Relaxed point defects in Ag2SnTeS2 (Imm2)

Each is one defect in a periodic cell, named by the atoms that it adds and removes. Nearby atoms may have rearranged, and its site needn't be the most stable one. Unless it was free, the lattice is the bulk crystal's, which may come from another functional.

Te in place of one Ag atom (Ag15S16Sn8Te9, charge +1), relaxed in r2SCAN+rVV10:
48
Lattice="8.59 0 -6.0525 -8.59 0 -6.0525 0 12.3457 0" pbc="T T T"
Sn -0.006 12.228 -11.818
Ag -0.05 8.29 -11.584
S -0.016 2.177 -10.736
Te -0.018 5.879 -10.218
S 0.021 10.432 -10.246
Ag -2.264 10.099 -9.203
Ag 2.276 10.061 -9.103
Ag 1.755 2.384 -8.907
Ag -1.701 2.457 -8.778
Sn -2.157 6.261 -8.461
Sn 2.122 6.252 -8.468
Te 6.397 0.018 -7.492
Te -6.406 0.103 -7.486
S -6.021 4.006 -7.538
S 6.009 3.99 -7.453
Te -2.12 0.018 -7.372
Te 2.119 0.015 -7.376
S 6.606 8.174 -7.275
S 2.017 8.311 -7.269
S -2.024 8.36 -7.335
S 2.294 4.191 -7.227
S -6.601 8.169 -7.208
S -2.316 4.254 -7.137
Ag -0.002 3.668 -6.471
Ag -4.303 8.599 -6.413
Ag 4.333 8.596 -6.416
Ag -0.044 8.2 -5.706
Sn -4.33 0.047 -5.594
Sn 4.32 0.035 -5.597
Ag -4.393 4.019 -5.542
Ag 4.204 4.001 -5.501
Sn 0.003 12.19 -5.534
S 0.025 2.01 -4.455
S -4.26 10.282 -4.463
S 4.224 10.278 -4.46
Te -4.339 6.482 -4.267
Te 4.321 6.48 -4.274
S 4.634 1.936 -4.168
S -4.528 1.954 -4.16
Te -0.015 5.823 -4.232
S 0.032 10.231 -4.188
Ag 2.292 2.376 -3.552
Ag -2.196 2.319 -3.395
Ag -2.223 9.986 -2.985
Ag 2.236 10.024 -2.859
Sn -2.211 6.155 -2.483
Sn 2.178 6.2 -2.491
Te -0.003 3.518 -0.779

Te in place of one Ag atom (Ag15S16Sn8Te9, charge +2, atomic moments summing to 0.7 μB), loosely relaxed in r2SCAN+rVV10:
48
Lattice="8.59 0 -6.0525 -8.59 0 -6.0525 0 12.3457 0" pbc="T T T"
Ag 0.084 8.312 -11.977
Sn -0.056 12.137 -11.623
S -0.068 1.972 -10.384
Te 0.033 6.006 -10.378
S -0.059 10.189 -10.273
Ag -2.279 10.026 -9.057
Ag 2.16 10.014 -9.143
Ag -2.198 2.295 -8.958
Ag 2.03 2.26 -8.959
Sn -2.121 6.195 -8.551
Sn 2.18 6.187 -8.547
S 6.285 4.114 -7.462
Te -6.495 0.059 -7.352
Te 6.409 0.113 -7.361
S -6.192 4.181 -7.445
Te -2.182 12.323 -7.37
Te 2.096 12.288 -7.375
S 2.225 4.136 -7.315
S -2.131 4.153 -7.3
S -2.067 8.23 -7.316
S 2.136 8.239 -7.336
S -6.409 8.315 -7.314
S 6.537 8.268 -7.281
Ag 4.315 8.516 -6.183
Ag 0.056 3.882 -6.121
Ag -4.228 8.512 -6.105
Ag 0.043 8.459 -5.957
Ag -4.181 3.92 -5.892
Ag 4.281 3.964 -5.89
Sn 4.24 0.015 -5.567
Sn -4.329 12.334 -5.556
Sn -0.041 12.319 -5.552
S -0.031 2.062 -4.361
S 4.252 10.297 -4.37
S -4.45 2.023 -4.296
S 4.311 2.041 -4.29
Te 0.033 6.132 -4.324
Te -4.275 6.265 -4.327
Te 4.347 6.298 -4.343
S -4.275 10.295 -4.319
S -0.045 10.313 -4.265
Ag -2.241 2.307 -3.25
Ag 2.121 2.332 -3.144
Ag 2.13 10.146 -3.025
Ag -2.184 10.146 -2.925
Sn -2.115 6.297 -2.555
Sn 2.184 6.325 -2.564
Te 0.032 3.364 -0.421

Ag in place of one S atom (Ag17S15Sn8Te8, charge +1), loosely relaxed in r2SCAN+rVV10:
48
Lattice="8.59 0 -6.0525 -8.59 0 -6.0525 0 12.3457 0" pbc="T T T"
Ag 0.001 8.509 -12.023
Sn -0.005 0.417 -11.212
Te 0.005 5.883 -10.486
S 0.013 10.434 -10.395
Ag 0.037 2.963 -10.024
Ag -2.146 9.977 -9.27
Ag 2.165 9.99 -9.256
Ag -2.526 2.189 -8.815
Ag 2.597 2.208 -8.779
Sn -2.156 6.133 -8.652
Sn 2.148 6.137 -8.642
S -6.259 4.085 -7.44
S -1.949 4.093 -7.388
S 1.966 4.103 -7.365
S 6.296 4.094 -7.413
S -2.137 8.186 -7.448
S 2.167 8.193 -7.442
Te -2.152 12.211 -7.396
Te 2.137 12.218 -7.375
S -6.448 8.201 -7.299
S 6.46 8.205 -7.304
Te -6.601 12.325 -7.23
Te 6.584 12.292 -7.218
Ag 0.01 8.504 -6.214
Ag -4.105 3.924 -6.115
Ag 4.125 3.909 -6.107
Ag -4.256 8.491 -6.104
Ag 4.272 8.507 -6.079
Ag -0.009 3.901 -5.743
Sn -4.341 12.272 -5.616
Sn 4.32 12.274 -5.599
Sn -0.014 12.342 -5.547
S -4.297 2.041 -4.463
S 4.307 2.04 -4.439
Te -4.284 6.167 -4.381
Te 4.276 6.171 -4.389
S 0.005 10.251 -4.39
Te -0.005 6.288 -4.332
S -4.198 10.275 -4.305
S 4.202 10.284 -4.276
S -0.03 1.97 -4.198
Ag -2.272 2.067 -2.952
Ag 2.218 2.076 -3.012
Ag -2.067 10.08 -2.969
Ag 2.051 10.089 -2.945
Sn 2.161 6.2 -2.552
Sn -2.165 6.197 -2.547
Ag 0.021 3.937 -0.682

Ag in place of one S atom (Ag17S15Sn8Te8, charge -1), relaxed in r2SCAN+rVV10:
48
Lattice="8.59 0 -6.0525 -8.59 0 -6.0525 0 12.3457 0" pbc="T T T"
Ag 0.026 4.204 -11.984
Sn -0.013 0.509 -11.207
Te 0.029 6.519 -10.48
S -0.002 10.432 -10.533
Ag -2.871 2.42 -9.03
Ag 2.894 2.437 -8.951
Ag -1.942 10.045 -8.98
Ag 1.977 10.09 -9.027
Ag -0.013 1.996 -8.833
Sn -2.13 6.219 -8.691
Sn 2.164 6.216 -8.664
Te -2 0.137 -7.493
Te 1.88 0.18 -7.509
S -1.84 4.103 -7.525
S 6.533 4.022 -7.351
S 1.928 4.15 -7.423
S -6.461 4.029 -7.341
S -6.299 8.147 -7.301
S -2.294 8.145 -7.291
S 6.332 8.143 -7.265
S 2.346 8.196 -7.34
Te -6.751 12.269 -7.264
Te 6.711 12.249 -7.229
Ag -4.11 3.635 -6.558
Ag 0.029 8.689 -6.642
Ag 4.217 3.588 -6.521
Sn 4.257 11.929 -5.792
Sn -4.334 12.005 -5.791
Ag -0.002 4.007 -5.639
Ag -4.352 8.316 -5.591
Ag 4.318 8.32 -5.594
Sn -0.042 0.128 -5.509
S 4.132 1.841 -4.664
S -4.195 1.894 -4.687
S -0.003 10.25 -4.571
Te 4.275 5.801 -4.358
Te -4.249 5.806 -4.343
Te 0.01 6.449 -4.299
S -0.074 2.063 -4.116
S -4.265 10.281 -4.057
S 4.294 10.238 -4.004
Ag 2.301 2.024 -2.961
Ag 1.944 10.024 -2.968
Ag -2.471 1.986 -2.88
Ag -1.94 10.021 -2.941
Sn -2.132 6.121 -2.49
Sn 2.162 6.112 -2.504
Ag 0.023 8.911 -0.447

Ag in place of one Te atom (Ag17S16Sn8Te7, charge +1), relaxed in r2SCAN+rVV10:
48
Lattice="8.59 0 -6.0525 -8.59 0 -6.0525 0 12.3457 0" pbc="T T T"
Sn -0.014 12.336 -11.581
Ag -0.028 6.163 -10.655
S 0.007 2.078 -10.37
S -0.005 10.259 -10.355
Ag -2.149 2.292 -9.065
Ag 2.16 2.284 -9.056
Ag 2.165 10.04 -9.078
Ag -2.168 10.052 -9.046
Sn -2.02 6.168 -8.731
Sn 1.979 6.166 -8.748
S -2.163 4.172 -7.391
S 2.186 4.176 -7.404
S -2.153 8.161 -7.387
S 2.179 8.163 -7.411
Te -6.445 0.001 -7.327
Te -2.144 0.004 -7.348
Te 6.425 0.006 -7.327
S -6.41 4.152 -7.26
S 6.409 4.163 -7.272
S -6.419 8.184 -7.265
S 6.411 8.18 -7.28
Te 2.135 12.335 -7.35
Ag 0.016 3.878 -6.197
Ag 0.023 8.479 -6.189
Ag -4.228 3.881 -5.99
Ag 4.245 3.888 -5.965
Ag -4.228 8.46 -6.014
Ag 4.24 8.45 -5.986
Sn -4.275 -0.001 -5.532
Sn -0.005 0 -5.532
Sn 4.258 12.339 -5.529
S 0.005 2.09 -4.351
Te -4.293 6.177 -4.354
S -4.259 2.04 -4.277
S 4.266 2.032 -4.269
Te -0.008 6.172 -4.343
Te 4.265 6.176 -4.306
S -4.259 10.295 -4.293
S -0.001 10.259 -4.344
S 4.263 10.296 -4.279
Ag -2.101 2.304 -2.975
Ag 2.103 2.297 -2.971
Ag -2.112 10.057 -2.968
Ag 2.101 10.058 -2.966
Sn -2.165 6.169 -2.535
Sn 2.122 6.167 -2.508
Ag -0.004 3.726 -0.168
Ag -0.008 8.625 -0.163

Ag in place of one Te atom (Ag17S16Sn8Te7, charge -1), loosely relaxed in r2SCAN+rVV10:
48
Lattice="8.59 0 -6.0525 -8.59 0 -6.0525 0 12.3457 0" pbc="T T T"
Sn 0.042 12.339 -11.6
S 0.035 2.081 -10.416
S 0.036 10.261 -10.397
Ag 2.168 2.323 -9.061
Ag 2.195 9.983 -9.076
Ag -2.089 2.341 -9.048
Ag -2.08 10.026 -9.012
Sn -1.582 6.185 -8.946
Sn 1.547 6.156 -8.47
S -2.018 4.265 -7.468
S -2.022 8.09 -7.447
Te -6.384 0.004 -7.335
Te -2.089 0.02 -7.349
Te 6.436 0.011 -7.309
S 2.256 4.1 -7.305
S 6.336 4.242 -7.313
S 6.334 8.106 -7.34
S -6.441 8.191 -7.263
S 2.247 8.219 -7.303
Te 2.169 12.33 -7.337
S -6.433 4.17 -7.242
Ag 0.062 3.851 -6.12
Ag -4.095 4.049 -6.062
Ag -4.12 8.291 -6.071
Ag 0.061 8.519 -6.114
Ag 4.23 3.965 -5.803
Ag 4.23 8.314 -5.802
Ag 7.055 6.214 -5.575
Sn -4.225 0.002 -5.524
Sn 0.033 0.007 -5.517
Sn 4.28 12.327 -5.484
S -4.262 2.095 -4.357
Te -0.16 6.179 -4.379
S -4.252 10.25 -4.363
S 0.016 2.06 -4.283
Te -4.685 6.171 -4.319
S 0.021 10.303 -4.278
S 4.319 2.006 -4.219
S 4.343 10.296 -4.233
Te 4.202 6.145 -4.082
Ag -2.149 2.282 -2.979
Ag 2.157 10.026 -2.961
Ag -2.139 10.098 -2.969
Ag 2.136 2.345 -2.944
Sn -2.429 6.165 -2.754
Sn 1.992 6.174 -2.521
Ag -0.056 3.753 -0.234
Ag -0.062 8.639 -0.249

Ag in place of one Te atom (Ag17S16Sn8Te7, charge -3), loosely relaxed in r2SCAN+rVV10:
48
Lattice="8.59 0 -6.0525 -8.59 0 -6.0525 0 12.3457 0" pbc="T T T"
Sn -0.013 0.316 -10.805
S 0.026 9.713 -10.608
S -0.014 2.844 -10.371
Ag -0.027 7.314 -10.147
Ag -1.989 9.636 -9.129
Ag 2.042 9.736 -9.134
Ag -2.094 2.273 -9.04
Ag 2.036 2.26 -9.019
Sn -1.928 6.04 -8.723
Sn 1.889 6.118 -8.669
S -6.361 4.13 -7.455
S 6.376 4.132 -7.463
S -6.276 8.192 -7.471
Te -2.148 12.212 -7.465
S 6.298 8.189 -7.438
Te 2.154 12.23 -7.424
S -2.199 4.071 -7.272
S 2.221 4.103 -7.293
S -2.304 8.024 -7.22
S 2.36 8.104 -7.219
Te -6.663 0.001 -7.123
Te 6.637 0.022 -7.138
Ag 0.021 8.502 -6.423
Ag 0.019 3.897 -6.097
Ag -4.315 3.835 -5.975
Ag 4.328 3.83 -5.985
Ag -4.346 8.477 -5.8
Ag 4.367 8.508 -5.735
Sn -4.344 12.317 -5.62
Sn -0.012 12.338 -5.634
Sn 4.352 12.324 -5.59
S -0.009 2.009 -4.35
Te -4.393 6.098 -4.368
Te 4.319 6.093 -4.354
Te -0.037 6.253 -4.42
S 0.001 10.256 -4.445
S -4.345 1.965 -4.29
S 4.305 1.983 -4.28
S -4.293 10.392 -4.191
S 4.347 10.421 -4.13
Ag -2.182 2.094 -2.999
Ag 2.134 2.074 -2.97
Ag -2.061 10.215 -2.954
Ag 2.065 10.224 -2.986
Sn -2.225 6.166 -2.676
Sn 2.159 6.154 -2.678
Ag 0.015 8.483 -0.689
Ag 0.007 3.973 -0.444

Ag in place of one Te atom (Ag17S16Sn8Te7, charge -2, atomic moments summing to 0.7 μB), loosely relaxed in r2SCAN+rVV10:
48
Lattice="8.59 0 -6.0525 -8.59 0 -6.0525 0 12.3457 0" pbc="T T T"
Sn -0.011 0.338 -10.821
S 0.044 9.706 -10.594
S -0.023 2.861 -10.357
Ag -0.048 7.37 -9.981
Ag -2.12 2.263 -9.057
Ag 2.069 2.262 -9.066
Ag -1.983 9.639 -9.125
Ag 2.067 9.759 -9.108
Sn -1.936 6.064 -8.575
Sn 1.901 6.116 -8.594
S -6.373 4.118 -7.487
S 6.372 4.126 -7.492
S -6.307 8.194 -7.508
S 6.306 8.186 -7.474
Te -2.155 12.206 -7.49
Te 2.159 12.239 -7.444
S -2.205 4.057 -7.254
S 2.211 4.093 -7.297
S -2.313 8.052 -7.168
S 2.347 8.09 -7.192
Te -6.676 0.002 -7.135
Te 6.652 0.016 -7.144
Ag 0.019 8.514 -6.374
Ag 0.018 3.885 -6.101
Ag -4.354 3.836 -5.991
Ag 4.342 3.838 -6.006
Ag -4.427 8.494 -5.821
Ag 4.417 8.49 -5.76
Sn -0.011 12.338 -5.651
Sn -4.35 12.315 -5.641
Sn 4.357 12.316 -5.609
S -0.011 2.007 -4.366
Te -4.464 6.112 -4.382
Te -0.021 6.236 -4.418
S 0.007 10.268 -4.446
S -4.316 1.97 -4.318
S 4.287 1.988 -4.313
Te 4.426 6.088 -4.336
S -4.283 10.388 -4.208
S 4.351 10.4 -4.159
Ag -2.169 2.075 -3.003
Ag 2.128 2.056 -2.99
Ag -2.057 10.226 -2.97
Ag 2.08 10.248 -3.005
Sn 2.196 6.147 -2.695
Sn -2.244 6.158 -2.698
Ag 0.003 8.437 -0.64
Ag 0 3.955 -0.443

Ag in place of one Sn atom (Ag17S16Sn7Te8, charge -3), loosely relaxed in r2SCAN+rVV10:
48
Lattice="8.59 0 -6.0525 -8.59 0 -6.0525 0 12.3457 0" pbc="T T T"
Ag -0.017 12.258 -10.764
Te 0.001 6.052 -10.382
S -0.011 2.274 -10.34
S 0.002 9.916 -10.276
Ag 2.133 2.337 -9.156
Ag -2.154 2.355 -9.145
Ag -2.166 10.035 -9.129
Ag 2.167 10.064 -9.132
Sn -2.109 6.2 -8.565
Sn 2.115 6.203 -8.565
S -6.427 4.095 -7.483
S 6.447 4.105 -7.461
S -6.467 8.241 -7.483
S 6.477 8.241 -7.472
Te -2.151 0.023 -7.44
Te 2.155 0.031 -7.414
S -2.2 4.17 -7.304
S 2.224 4.161 -7.321
S -2.198 8.211 -7.282
S 2.214 8.222 -7.293
Te -6.696 12.337 -7.115
Te 6.664 12.343 -7.145
Ag 0.017 3.848 -6.142
Ag -4.412 8.512 -6.074
Ag 0.01 8.484 -6.093
Ag 4.41 8.524 -6.068
Ag -4.378 3.887 -6.037
Ag 4.382 3.876 -6.028
Sn -4.374 0.019 -5.676
Sn 4.383 0.017 -5.656
Sn -0.004 0.002 -5.634
S -0.008 2.039 -4.369
Te -4.379 6.211 -4.371
Te -0.003 6.157 -4.396
Te 4.38 6.211 -4.369
S -4.25 10.344 -4.358
S 0 10.323 -4.354
S -4.259 2.032 -4.348
S 4.251 2.031 -4.328
S 4.255 10.342 -4.337
Ag -2.163 2.016 -2.951
Ag 2.124 1.97 -2.952
Ag -2.16 10.326 -2.951
Ag 2.142 10.354 -2.948
Sn -2.176 6.171 -2.606
Sn 2.178 6.169 -2.613
Ag 0.016 3.731 -0.2
Ag 0.004 8.375 -0.076

Ag in place of one Sn atom (Ag17S16Sn7Te8, charge -1, atomic moments summing to 1.5 μB), loosely relaxed in r2SCAN+rVV10:
48
Lattice="8.59 0 -6.0525 -8.59 0 -6.0525 0 12.3457 0" pbc="T T T"
Ag -0.012 3.821 -12.021
Ag 0.017 8.512 -12.013
Ag -0.055 0.013 -11.601
Te 0.007 6.172 -10.398
S 0.004 2.074 -10.309
S 0.02 10.287 -10.323
Ag -2.112 2.286 -9.085
Ag 2.105 2.257 -9.08
Ag 2.103 10.022 -9.094
Ag -2.089 10.078 -9.092
Sn -2.156 6.186 -8.575
Sn 2.167 6.163 -8.568
Te -2.178 0.006 -7.356
Te 6.435 0.011 -7.391
S -6.488 4.106 -7.372
S 6.485 4.122 -7.373
S -6.471 8.227 -7.377
S 6.503 8.239 -7.374
Te 2.141 12.327 -7.353
S -2.155 4.138 -7.337
S 2.177 4.122 -7.331
S -2.156 8.232 -7.337
S 2.203 8.201 -7.322
Te -6.523 12.341 -7.348
Ag -4.336 3.871 -6.088
Ag 0.007 3.867 -6.061
Ag 4.34 3.861 -6.071
Ag -4.333 8.477 -6.059
Ag 0.019 8.463 -6.075
Ag 4.37 8.461 -6.047
Sn -4.403 12.34 -5.612
Sn -0.012 12.343 -5.576
Sn 4.37 12.34 -5.632
S -4.33 2.046 -4.356
Te -0.006 6.17 -4.358
S -0.004 2.038 -4.322
S 4.319 2.028 -4.334
Te -4.295 6.171 -4.347
Te 4.293 6.16 -4.333
S -4.313 10.309 -4.331
S 0.009 10.296 -4.328
S 4.332 10.309 -4.325
Ag -2.2 2.218 -3.022
Ag 2.183 2.183 -3.013
Ag -2.171 10.146 -3.02
Ag 2.194 10.151 -3.01
Sn -2.143 6.18 -2.532
Sn 2.126 6.162 -2.534

Ag in place of one Sn atom (Ag17S16Sn7Te8, charge -2, atomic moments summing to 0.7 μB), loosely relaxed in r2SCAN+rVV10:
48
Lattice="8.59 0 -6.0525 -8.59 0 -6.0525 0 12.3457 0" pbc="T T T"
Ag 0.048 12.312 -10.984
S -0.007 2.271 -10.424
Te 0.001 6.088 -10.38
S -0.009 10.014 -10.412
Ag 2.085 2.332 -9.153
Ag 2.095 10.031 -9.154
Ag -2.109 2.325 -9.148
Ag -2.11 10.039 -9.137
Sn -2.127 6.186 -8.573
Sn 2.128 6.183 -8.57
Te -2.167 0.014 -7.405
Te 2.139 0.01 -7.405
S -6.396 4.103 -7.443
S 6.415 4.103 -7.429
S -6.433 8.231 -7.443
S 6.444 8.229 -7.44
S -2.17 4.139 -7.334
S 2.205 4.139 -7.33
S -2.167 8.223 -7.321
S 2.195 8.22 -7.322
Te 6.606 12.344 -7.157
Te -6.63 12.343 -7.131
Ag 0.017 3.873 -6.091
Ag -4.349 8.517 -6.058
Ag 0.016 8.478 -6.07
Ag -4.319 3.878 -6.02
Ag 4.338 3.869 -5.996
Ag 4.363 8.524 -6.045
Sn 4.361 0.007 -5.651
Sn -4.373 0.011 -5.636
Sn -0.011 12.339 -5.611
Te -4.351 6.204 -4.365
Te -0.005 6.163 -4.362
Te 4.346 6.206 -4.361
S -4.28 2.026 -4.319
S -0.009 2.032 -4.349
S 4.265 2.008 -4.305
S -4.275 10.337 -4.323
S -0.005 10.316 -4.328
S 4.271 10.346 -4.311
Ag 2.127 2.04 -2.963
Ag -2.161 2.058 -2.96
Ag -2.166 10.284 -2.95
Ag 2.149 10.302 -2.953
Sn -2.181 6.163 -2.578
Sn 2.168 6.167 -2.585
Ag 0.015 3.834 -0.219
Ag 0.005 8.324 -0.101

Sn in place of one S atom (Ag16S15Sn9Te8, charge -2), loosely relaxed in r2SCAN+rVV10:
48
Lattice="8.59 0 -6.0525 -8.59 0 -6.0525 0 12.3457 0" pbc="T T T"
Sn -0.003 12.325 -11.224
S 0.017 10 -10.503
Te 0.009 6.185 -10.303
Sn -0.02 2.489 -10.022
Ag 2.483 2.49 -9.159
Ag -2.011 10.133 -9.057
Ag -2.49 2.48 -9.037
Ag 2.035 10.182 -9.039
Sn -2.135 6.306 -8.507
Sn 2.169 6.311 -8.533
Te -2.187 0.129 -7.476
Te 2.118 0.213 -7.509
S -6.468 4.049 -7.406
S 6.431 4.065 -7.434
S -6.391 8.147 -7.447
S 6.408 8.174 -7.447
S 2.278 4.289 -7.257
S -2.176 8.343 -7.264
S 2.192 8.351 -7.281
Te -6.614 12.191 -7.271
Te 6.563 12.231 -7.252
S -2.198 4.301 -7.203
Ag -4.382 3.784 -6.077
Ag 0.064 3.899 -6.118
Ag 4.399 3.75 -5.985
Ag 4.349 8.443 -5.989
Ag -4.358 8.453 -5.974
Ag 0.01 8.474 -6.034
Sn -0.016 0.037 -5.702
Sn -4.354 12.235 -5.662
Sn 4.271 12.202 -5.655
S -4.068 1.945 -4.41
S 4.103 1.905 -4.351
S 0.007 2.054 -4.422
Te -4.419 6.118 -4.404
Te 4.47 6.122 -4.387
Te 0.002 6.162 -4.371
S 0.004 10.38 -4.378
S -4.342 10.281 -4.252
S 4.366 10.244 -4.236
Ag -2.147 10.118 -3.052
Ag 2.157 10.061 -3.085
Ag 2.038 2.05 -2.914
Ag -2.036 2.065 -2.934
Sn -2.209 6.121 -2.64
Sn 2.221 6.091 -2.642
Ag -0.026 3.991 -0.187
Ag 0.009 8.244 -0.228

Sn in place of one S atom (Ag16S15Sn9Te8, charge -1, atomic moments summing to 0.6 μB), loosely relaxed in r2SCAN+rVV10:
48
Lattice="8.59 0 -6.0525 -8.59 0 -6.0525 0 12.3457 0" pbc="T T T"
Sn -0.021 12.287 -11.318
S 0.016 10 -10.512
Te 0.014 6.168 -10.348
Sn 0.001 2.409 -9.994
Ag -2.031 10.106 -9.097
Ag 2.046 10.164 -9.068
Ag -2.504 2.46 -8.872
Ag 2.518 2.491 -8.937
Sn -2.143 6.301 -8.568
Sn 2.16 6.318 -8.568
Te -2.18 0.067 -7.432
Te 2.13 0.133 -7.444
S -6.46 4.05 -7.438
S 6.474 4.062 -7.437
S -6.389 8.171 -7.419
S 6.387 8.179 -7.421
S -2.184 8.32 -7.298
S 2.199 8.341 -7.305
Te 6.546 12.235 -7.305
Te -6.586 12.25 -7.314
S -2.15 4.311 -7.22
S 2.219 4.322 -7.235
Ag -4.355 3.825 -6.127
Ag 4.395 3.784 -6.083
Ag 0.007 8.479 -6.096
Ag 0.047 3.914 -6.028
Ag 4.327 8.442 -5.962
Ag -4.337 8.463 -5.973
Sn -4.366 12.247 -5.656
Sn 4.316 12.211 -5.651
Sn -0.021 0.038 -5.646
S -4.204 1.987 -4.423
S 4.243 1.95 -4.392
S -0.005 2.052 -4.36
Te -4.39 6.123 -4.395
Te 4.391 6.099 -4.384
Te 0.007 6.217 -4.357
S 0.004 10.345 -4.39
S -4.333 10.297 -4.259
S 4.339 10.265 -4.237
Ag -2.135 10.076 -3.065
Ag 2.134 10.071 -3.062
Ag -2.14 2.097 -2.997
Ag 2.138 2.1 -3.029
Sn -2.199 6.131 -2.61
Sn 2.197 6.123 -2.607
Ag 0.007 3.866 -0.156
Ag -0.004 8.26 -0.231

Sn in place of one Ag atom (Ag15S16Sn9Te8, charge +3), loosely relaxed in r2SCAN+rVV10:
48
Lattice="8.59 0 -6.0525 -8.59 0 -6.0525 0 12.3457 0" pbc="T T T"
Sn 0.001 4.016 -12.017
Sn -0.014 12.266 -11.754
S 0.013 2.115 -10.462
Te -0.002 6.329 -10.33
S -0.003 10.354 -10.337
Ag 2.189 10.05 -9.152
Ag -2.193 10.068 -9.126
Ag -2.125 2.216 -9.017
Ag 2.119 2.203 -8.984
Sn -2.29 6.138 -8.513
Sn 2.281 6.133 -8.507
Te -6.401 0.011 -7.377
Te 6.372 0.027 -7.382
S -2.08 8.223 -7.399
S 2.094 8.224 -7.399
Te -2.138 12.303 -7.364
Te 2.111 12.276 -7.364
S -6.53 4.134 -7.317
S -2.192 4.082 -7.328
S 2.195 4.081 -7.314
S 6.537 4.129 -7.333
S 6.418 8.248 -7.285
S -6.409 8.254 -7.298
Ag -0.007 3.812 -6.13
Ag 4.212 8.448 -6.092
Ag -4.214 8.464 -6.107
Ag 4.329 3.844 -6.01
Ag -4.317 3.852 -5.999
Ag 0.001 8.46 -6.013
Sn -4.27 12.339 -5.537
Sn -0.011 12.309 -5.535
Sn 4.246 12.337 -5.539
Te -0.011 6.122 -4.397
S -4.338 2.037 -4.281
S 0.004 2.046 -4.342
S 4.326 2.035 -4.283
Te -4.251 6.173 -4.34
Te 4.232 6.158 -4.339
S -4.255 10.267 -4.347
S -0.004 10.274 -4.281
S 4.269 10.267 -4.347
Ag -2.148 2.231 -3.085
Ag 2.141 2.227 -3.061
Ag -2.152 10.081 -3.003
Ag 2.148 10.078 -3.027
Sn -2.1 6.298 -2.576
Sn 2.083 6.296 -2.577
Ag 0.005 8.589 -0.068

Sn in place of one Ag atom (Ag15S16Sn9Te8, charge +1), loosely relaxed in r2SCAN+rVV10:
48
Lattice="8.59 0 -6.0525 -8.59 0 -6.0525 0 12.3457 0" pbc="T T T"
Ag -0.02 8.186 -11.951
Sn -0.012 12.098 -11.498
Te 0.005 5.802 -10.488
S -0.043 1.858 -10.284
S 0.037 10.085 -10.262
Ag 2.15 2.253 -9.13
Ag -2.213 9.991 -9.144
Ag -2.184 2.218 -8.957
Ag 2.23 10.036 -8.984
Sn -2.12 6.111 -8.639
Sn 2.11 6.135 -8.627
S 2.182 4.085 -7.396
S -6.232 4.302 -7.361
S -2.039 8.162 -7.408
S 6.507 8.354 -7.352
Te -2.16 12.252 -7.352
Te 2.134 0.012 -7.346
Te 6.462 0.021 -7.302
Te -6.477 0.1 -7.295
S -2.182 4.114 -7.325
S 6.253 4.311 -7.284
S 2.047 8.145 -7.334
S -6.49 8.345 -7.304
Ag -4.217 8.572 -6.287
Ag 4.26 8.58 -6.281
Ag 0.02 3.864 -6.196
Ag -0.034 8.437 -5.894
Ag -4.199 4.008 -5.815
Ag 4.132 4.007 -5.832
Sn -4.278 0.038 -5.525
Sn -0.016 0.012 -5.542
Sn 4.262 0.047 -5.532
Te -4.31 6.387 -4.362
Te 4.312 6.377 -4.378
S -4.321 10.288 -4.379
S 4.272 10.301 -4.378
S -0.025 2.102 -4.344
S 4.294 2.069 -4.258
Te -0.005 6.095 -4.324
S 0.016 10.344 -4.263
S -4.239 2.06 -4.246
Ag 2.112 2.44 -3.054
Ag -2.194 10.16 -3.081
Ag 2.182 10.193 -2.987
Ag -2.11 2.382 -2.912
Sn 2.175 6.361 -2.561
Sn -2.174 6.328 -2.549
Sn 0.016 3.109 -0.667

Sn in place of one Ag atom (Ag15S16Sn9Te8, charge +2, atomic moments summing to 0.7 μB), loosely relaxed in r2SCAN+rVV10:
48
Lattice="8.59 0 -6.0525 -8.59 0 -6.0525 0 12.3457 0" pbc="T T T"
Sn -0.018 12.198 -11.615
Te 0.004 6.142 -10.422
S -0.005 10.172 -10.372
S -0.002 1.872 -10.199
Ag -2.167 10.03 -9.115
Ag 2.156 10.03 -9.134
Ag -2.209 2.217 -8.986
Ag 2.186 2.214 -8.963
Sn -2.203 6.14 -8.567
Sn 2.2 6.144 -8.557
S -6.363 4.219 -7.399
S 6.39 4.216 -7.395
S -2.095 8.2 -7.377
S 2.114 8.212 -7.377
S -6.395 8.294 -7.354
Te -2.164 12.277 -7.352
Te -6.46 0.063 -7.337
Te 6.431 0.077 -7.337
S -2.169 4.103 -7.334
S 2.174 4.106 -7.325
S 6.416 8.284 -7.339
Te 2.133 12.264 -7.347
Sn -8.575 3.738 -6.052
Ag -0.003 3.844 -6.118
Ag -4.231 8.495 -6.097
Ag 4.24 8.488 -6.089
Ag -4.283 3.89 -5.977
Ag 4.297 3.883 -5.993
Ag 0.006 8.462 -6.009
Sn -4.298 0.005 -5.532
Sn 4.268 0.002 -5.534
Sn -0.019 12.329 -5.539
Te -0.003 6.142 -4.389
Te -4.303 6.226 -4.372
Te 4.298 6.216 -4.379
S -4.305 2.052 -4.285
S -0.004 2.061 -4.34
S 4.285 2.052 -4.293
S -4.283 10.291 -4.325
S -0.014 10.296 -4.287
S 4.287 10.292 -4.321
Ag -2.134 2.321 -3.053
Ag 2.116 2.311 -3.041
Ag -2.165 10.152 -3.001
Ag 2.141 10.151 -3.035
Sn -2.142 6.312 -2.61
Sn 2.139 6.315 -2.613
Ag 0.014 8.429 -0.129
